Relaxed structures from a DFT study of SiHCl3 adsorbed on α-cristobalite SiO2(101) with 4.9 single silanols per nm²

They can include metastable forms and reference structures, such as a clean host or a free molecule. Learned potentials proposed many of the starting structures, and made any amorphous part.

A slab (Cl3H17O64Si33), relaxed in r2SCAN+rVV10 with the first 40 atoms held:
117
Lattice="12.8567 0 0 -2.0524 12.6918 0 0 0 29" pbc="T T F"
H 7.08 2.814 5
H 3.353 5.987 5
H -0.375 9.16 5
H 8.755 12.333 5
H 1.73 0.184 5.474
H 10.859 3.357 5.474
H 7.132 6.53 5.474
H 3.405 9.703 5.474
O 5.86 1.102 6.332
O 2.133 4.275 6.332
O 11.262 7.448 6.332
O 7.535 10.621 6.332
Si 6.589 2.542 6.355
Si 2.862 5.715 6.355
Si -0.866 8.888 6.355
Si 8.264 12.061 6.355
Si 2.254 0.294 6.843
O 9.267 0.518 6.773
Si 11.383 3.467 6.843
O 5.539 3.691 6.773
Si 7.656 6.64 6.843
O 1.812 6.864 6.773
Si 3.929 9.813 6.843
O 10.941 10.037 6.773
O 0 2.816 6.898
O 9.129 5.989 6.898
O 5.402 9.162 6.898
O 1.675 12.335 6.898
Si 5.232 0.017 7.345
O 2.383 1.84 7.29
Si 1.505 3.19 7.345
O 11.512 5.013 7.29
Si 10.634 6.363 7.345
O 7.785 8.186 7.29
Si 6.907 9.536 7.345
O 4.058 11.358 7.29
O 7.806 2.577 7.414
O 4.078 5.75 7.414
O 0.351 8.923 7.414
O 9.48 12.096 7.414
Si 10.779 11.239 7.848
Si 9.106 1.717 7.853
O 10.406 2.675 7.863
Si 5.378 4.891 7.853
O 6.679 5.848 7.863
Si 1.651 8.064 7.851
O 2.952 9.022 7.864
O -0.774 12.193 7.864
O 5.254 0.664 8.822
O 1.528 3.834 8.822
O 10.632 7 8.831
O 6.924 10.184 8.82
O 8.924 1.127 9.346
O 5.189 4.313 9.35
O 1.467 7.48 9.347
O 10.582 10.665 9.345
O 0.055 2.192 10.243
O 5.471 8.53 10.248
Si 4.591 0.437 10.27
Si 0.849 3.602 10.261
O 9.195 5.368 10.299
Si 9.979 6.783 10.289
Si 6.253 9.948 10.262
O 1.76 11.709 10.257
O 3.572 1.644 10.604
O -0.16 4.819 10.586
O 8.977 8.001 10.637
O 5.235 11.158 10.593
Si 9.399 1.351 10.88
Si 5.671 4.529 10.883
Si 1.951 7.696 10.878
Si 11.078 10.894 10.868
O 10.87 0.741 11.139
O 7.134 3.903 11.13
O 3.421 7.09 11.132
O -0.308 10.274 11.094
O 9.519 2.92 11.226
O 5.799 6.097 11.242
O 2.065 9.266 11.235
O -1.649 12.459 11.231
O 5.75 0.459 11.398
Si 12.413 1.135 11.375
O 2.008 3.623 11.391
Si 8.677 4.287 11.401
O 11.162 6.813 11.397
Si 4.967 7.472 11.377
O 7.417 9.981 11.383
Si 1.237 10.643 11.362
Si 3.335 2.77 11.747
Si -0.382 5.933 11.742
Si 5.016 12.278 11.746
O 8.346 0.573 11.833
O 4.606 3.764 11.835
O 0.897 6.923 11.834
Si 8.746 9.145 11.766
O 10.037 10.12 11.835
O -0.21 1.799 12.844
O 5.191 8.139 12.845
O 8.864 4.891 12.893
O 1.43 11.269 12.855
H 0.695 1.751 13.182
O 2.972 2.063 13.169
H 9.768 4.959 13.224
O -0.721 5.217 13.162
H 6.081 8.058 13.214
O 8.383 8.513 13.214
H -0.464 8.891 13.209
H 2.328 11.226 13.211
O 4.659 11.557 13.162
H -0.327 4.357 13.342
H 3.441 1.259 13.411
H 5.091 10.721 13.362
H 9.063 8.078 13.741
Si -0.656 9.188 14.626
Cl -1.422 11.047 14.884
Cl 10.862 7.82 15.369
Cl 1.09 8.989 15.635

A slab (Cl3H17O64Si33), relaxed in r2SCAN+rVV10 with the first 40 atoms held:
117
Lattice="12.8567 0 0 -2.0524 12.6918 0 0 0 29" pbc="T T F"
H 7.08 2.814 5
H 3.353 5.987 5
H -0.375 9.16 5
H 8.755 12.333 5
H 1.73 0.184 5.474
H 10.859 3.357 5.474
H 7.132 6.53 5.474
H 3.405 9.703 5.474
O 5.86 1.102 6.332
O 2.133 4.275 6.332
O 11.262 7.448 6.332
O 7.535 10.621 6.332
Si 6.589 2.542 6.355
Si 2.862 5.715 6.355
Si -0.866 8.888 6.355
Si 8.264 12.061 6.355
Si 2.254 0.294 6.843
O 9.267 0.518 6.773
Si 11.383 3.467 6.843
O 5.539 3.691 6.773
Si 7.656 6.64 6.843
O 1.812 6.864 6.773
Si 3.929 9.813 6.843
O 10.941 10.037 6.773
O 0 2.816 6.898
O 9.129 5.989 6.898
O 5.402 9.162 6.898
O 1.675 12.335 6.898
Si 5.232 0.017 7.345
O 2.383 1.84 7.29
Si 1.505 3.19 7.345
O 11.512 5.013 7.29
Si 10.634 6.363 7.345
O 7.785 8.186 7.29
Si 6.907 9.536 7.345
O 4.058 11.358 7.29
O 7.806 2.577 7.414
O 4.078 5.75 7.414
O 0.351 8.923 7.414
O 9.48 12.096 7.414
Si 1.652 8.066 7.845
Si 9.106 1.718 7.853
O 10.407 2.675 7.864
Si 5.378 4.891 7.852
O 6.679 5.849 7.863
O 2.952 9.022 7.863
Si 10.78 11.236 7.852
O -0.776 12.195 7.862
O 5.248 0.669 8.82
O 1.504 3.83 8.828
O 10.652 7.006 8.824
O 6.922 10.182 8.823
O 8.917 1.14 9.35
O 5.192 4.312 9.349
O 1.469 7.471 9.335
O 10.603 10.643 9.344
O 1.703 11.748 10.248
Si 4.567 0.456 10.262
O 0.042 2.226 10.303
Si 0.843 3.632 10.285
O 9.181 5.371 10.254
Si 9.974 6.782 10.266
O 5.464 8.55 10.265
Si 6.254 9.963 10.27
O 3.57 1.68 10.593
O -0.141 4.869 10.619
O 8.967 8.004 10.589
O 5.243 11.178 10.6
Si 9.395 1.364 10.883
Si 5.673 4.539 10.88
Si 1.952 7.735 10.855
Si 11.073 10.883 10.878
O 10.857 0.74 11.139
O 7.139 3.922 11.135
O 3.411 7.11 11.136
O 9.521 2.934 11.234
O 5.797 6.111 11.226
O 2.086 9.311 11.165
O -0.316 10.271 11.154
O -1.663 12.457 11.199
O 5.727 0.462 11.391
Si 12.402 1.128 11.397
O 2.019 3.659 11.397
Si 8.685 4.305 11.378
O 11.126 6.805 11.402
Si 4.96 7.479 11.378
O 7.416 9.986 11.397
Si 1.231 10.666 11.365
Si 3.338 2.795 11.748
Si 8.74 9.122 11.742
Si 5.003 12.303 11.743
O 8.328 0.603 11.835
O 4.617 3.779 11.841
Si -0.379 5.997 11.762
O 0.882 7.011 11.831
O 10.012 10.116 11.831
O 1.488 11.282 12.849
O -0.252 1.713 12.894
O 8.909 4.961 12.852
O 5.177 8.113 12.864
H 2.41 11.291 13.145
H 0.657 1.761 13.218
O 2.982 2.089 13.171
H 9.791 4.862 13.23
O -0.696 5.337 13.211
H 6.08 8.079 13.208
O 8.386 8.403 13.16
O 4.633 11.598 13.165
H 3.455 1.288 13.417
H 8.84 7.582 13.375
H 5.136 10.826 13.442
H 2.569 8.466 13.64
H 0.012 4.899 13.69
Cl 2.882 5.657 14.314
Si 2.495 7.597 14.811
Cl 0.627 7.705 15.603
Cl 3.853 8.214 16.191

A slab (Cl3H17O64Si33), relaxed in r2SCAN+rVV10 with the first 40 atoms held:
117
Lattice="12.8567 0 0 -2.0524 12.6918 0 0 0 29" pbc="T T F"
H 7.08 2.814 5
H 3.353 5.987 5
H -0.375 9.16 5
H 8.755 12.333 5
H 1.73 0.184 5.474
H 10.859 3.357 5.474
H 7.132 6.53 5.474
H 3.405 9.703 5.474
O 5.86 1.102 6.332
O 2.133 4.275 6.332
O 11.262 7.448 6.332
O 7.535 10.621 6.332
Si 6.589 2.542 6.355
Si 2.862 5.715 6.355
Si -0.866 8.888 6.355
Si 8.264 12.061 6.355
Si 2.254 0.294 6.843
O 9.267 0.518 6.773
Si 11.383 3.467 6.843
O 5.539 3.691 6.773
Si 7.656 6.64 6.843
O 1.812 6.864 6.773
Si 3.929 9.813 6.843
O 10.941 10.037 6.773
O 0 2.816 6.898
O 9.129 5.989 6.898
O 5.402 9.162 6.898
O 1.675 12.335 6.898
Si 5.232 0.017 7.345
O 2.383 1.84 7.29
Si 1.505 3.19 7.345
O 11.512 5.013 7.29
Si 10.634 6.363 7.345
O 7.785 8.186 7.29
Si 6.907 9.536 7.345
O 4.058 11.358 7.29
O 7.806 2.577 7.414
O 4.078 5.75 7.414
O 0.351 8.923 7.414
O 9.48 12.096 7.414
Si 5.377 4.893 7.848
Si 9.106 1.718 7.851
O 10.406 2.676 7.864
O 6.681 5.847 7.864
Si 1.651 8.063 7.853
O 2.952 9.021 7.863
Si 10.78 11.237 7.853
O -0.775 12.194 7.863
O 5.23 0.653 8.831
O 1.522 3.838 8.82
O 10.657 7.012 8.822
O 6.928 10.181 8.822
O 8.922 1.134 9.347
O 5.182 4.316 9.344
O 1.47 7.473 9.346
O 10.59 10.659 9.35
O 0.074 2.18 10.249
O 5.46 8.538 10.246
Si 4.579 0.436 10.29
Si 0.854 3.6 10.263
O 9.218 5.361 10.253
Si 9.995 6.782 10.269
Si 6.253 9.949 10.263
O 1.745 11.711 10.3
O 3.575 1.652 10.639
O -0.166 4.807 10.595
O 8.974 7.986 10.605
O 5.244 11.165 10.592
Si 9.408 1.35 10.877
Si 5.679 4.546 10.866
Si 1.947 7.695 10.88
Si 11.075 10.872 10.882
O 10.878 0.742 11.129
O 7.151 3.927 11.092
O 3.418 7.084 11.138
O -0.318 10.246 11.124
O 9.524 2.92 11.236
O 5.809 6.112 11.227
O 2.066 9.263 11.228
O -1.654 12.439 11.245
O 5.763 0.469 11.397
Si 12.425 1.123 11.377
O 2.019 3.635 11.382
Si 8.695 4.297 11.359
O 11.155 6.803 11.396
Si 4.961 7.478 11.375
O 7.414 9.969 11.39
Si 1.224 10.63 11.4
Si -0.385 5.93 11.746
Si 8.739 9.114 11.748
Si 5.023 12.282 11.745
O 8.355 0.579 11.835
Si 3.347 2.798 11.767
O 4.64 3.771 11.835
O 0.894 6.915 11.832
O 10.012 10.105 11.835
O -0.211 1.791 12.845
O 5.194 8.136 12.847
O 8.888 4.926 12.851
O 1.406 11.233 12.893
H 0.677 1.708 13.217
O 2.986 2.169 13.217
H 7.01 2.562 13.23
H 9.786 4.883 13.208
O -0.743 5.211 13.163
H 6.101 8.092 13.181
O 8.375 8.408 13.17
H 2.309 11.303 13.226
O 4.681 11.573 13.168
H -0.311 4.375 13.365
H 8.839 7.601 13.411
H 5.084 10.72 13.359
H 3.667 1.745 13.749
Si 6.803 2.886 14.639
Cl 6.028 4.747 14.856
Cl 5.464 1.527 15.396
Cl 8.54 2.714 15.67

A slab (Cl3H17O64Si33), relaxed in r2SCAN+rVV10 with the first 40 atoms held:
117
Lattice="12.8567 0 0 -2.0524 12.6918 0 0 0 29" pbc="T T F"
H 7.08 2.814 5
H 3.353 5.987 5
H -0.375 9.16 5
H 8.755 12.333 5
H 1.73 0.184 5.474
H 10.859 3.357 5.474
H 7.132 6.53 5.474
H 3.405 9.703 5.474
O 5.86 1.102 6.332
O 2.133 4.275 6.332
O 11.262 7.448 6.332
O 7.535 10.621 6.332
Si 6.589 2.542 6.355
Si 2.862 5.715 6.355
Si -0.866 8.888 6.355
Si 8.264 12.061 6.355
Si 2.254 0.294 6.843
O 9.267 0.518 6.773
Si 11.383 3.467 6.843
O 5.539 3.691 6.773
Si 7.656 6.64 6.843
O 1.812 6.864 6.773
Si 3.929 9.813 6.843
O 10.941 10.037 6.773
O 0 2.816 6.898
O 9.129 5.989 6.898
O 5.402 9.162 6.898
O 1.675 12.335 6.898
Si 5.232 0.017 7.345
O 2.383 1.84 7.29
Si 1.505 3.19 7.345
O 11.512 5.013 7.29
Si 10.634 6.363 7.345
O 7.785 8.186 7.29
Si 6.907 9.536 7.345
O 4.058 11.358 7.29
O 7.806 2.577 7.414
O 4.078 5.75 7.414
O 0.351 8.923 7.414
O 9.48 12.096 7.414
Si 1.652 8.065 7.846
Si 9.106 1.718 7.853
O 10.407 2.675 7.864
Si 5.378 4.891 7.852
O 6.679 5.849 7.863
O 2.952 9.022 7.863
Si 10.78 11.236 7.852
O -0.776 12.195 7.862
O 5.248 0.668 8.821
O 1.504 3.83 8.828
O 10.652 7.006 8.824
O 6.922 10.181 8.824
O 8.918 1.14 9.35
O 5.193 4.312 9.349
O 1.467 7.472 9.336
O 10.603 10.643 9.344
O 1.705 11.744 10.249
Si 4.567 0.453 10.263
O 0.044 2.222 10.301
Si 0.843 3.629 10.285
O 9.182 5.369 10.252
Si 9.973 6.781 10.265
O 5.463 8.548 10.266
Si 6.253 9.961 10.271
O 3.569 1.676 10.595
O -0.143 4.865 10.62
O 8.965 8.001 10.589
O 5.243 11.178 10.6
Si 9.396 1.363 10.883
Si 5.673 4.538 10.88
Si 1.95 7.732 10.857
Si 11.073 10.88 10.878
O 10.858 0.74 11.139
O 7.14 3.922 11.136
O 3.41 7.107 11.135
O 9.522 2.933 11.235
O 5.796 6.109 11.227
O 2.085 9.307 11.171
O -0.316 10.269 11.154
O -1.663 12.454 11.202
O 5.727 0.461 11.391
Si 12.403 1.126 11.397
O 2.019 3.657 11.396
Si 8.686 4.305 11.377
O 11.126 6.804 11.401
Si 4.958 7.478 11.378
O 7.415 9.984 11.397
Si 1.23 10.664 11.367
Si 3.338 2.793 11.748
Si 8.739 9.119 11.743
Si 5.004 12.302 11.743
O 8.328 0.602 11.835
O 4.618 3.776 11.839
Si -0.38 5.993 11.762
O 0.882 7.005 11.832
O 10.012 10.113 11.831
O 8.911 4.963 12.85
O -0.249 1.714 12.893
O 5.173 8.112 12.865
O 1.486 11.281 12.851
H 2.407 11.287 13.149
H 0.66 1.757 13.217
O 2.982 2.089 13.172
H 9.795 4.867 13.226
O -0.702 5.334 13.21
H 6.075 8.076 13.211
O 8.386 8.399 13.16
O 4.634 11.597 13.166
H 3.457 1.29 13.421
H 8.835 7.575 13.371
H 5.139 10.826 13.442
H -0.001 4.88 13.683
H 2.564 8.447 13.668
Cl 2.896 5.633 14.311
Si 2.51 7.565 14.832
Cl 0.652 7.657 15.649
Cl 3.882 8.173 16.203
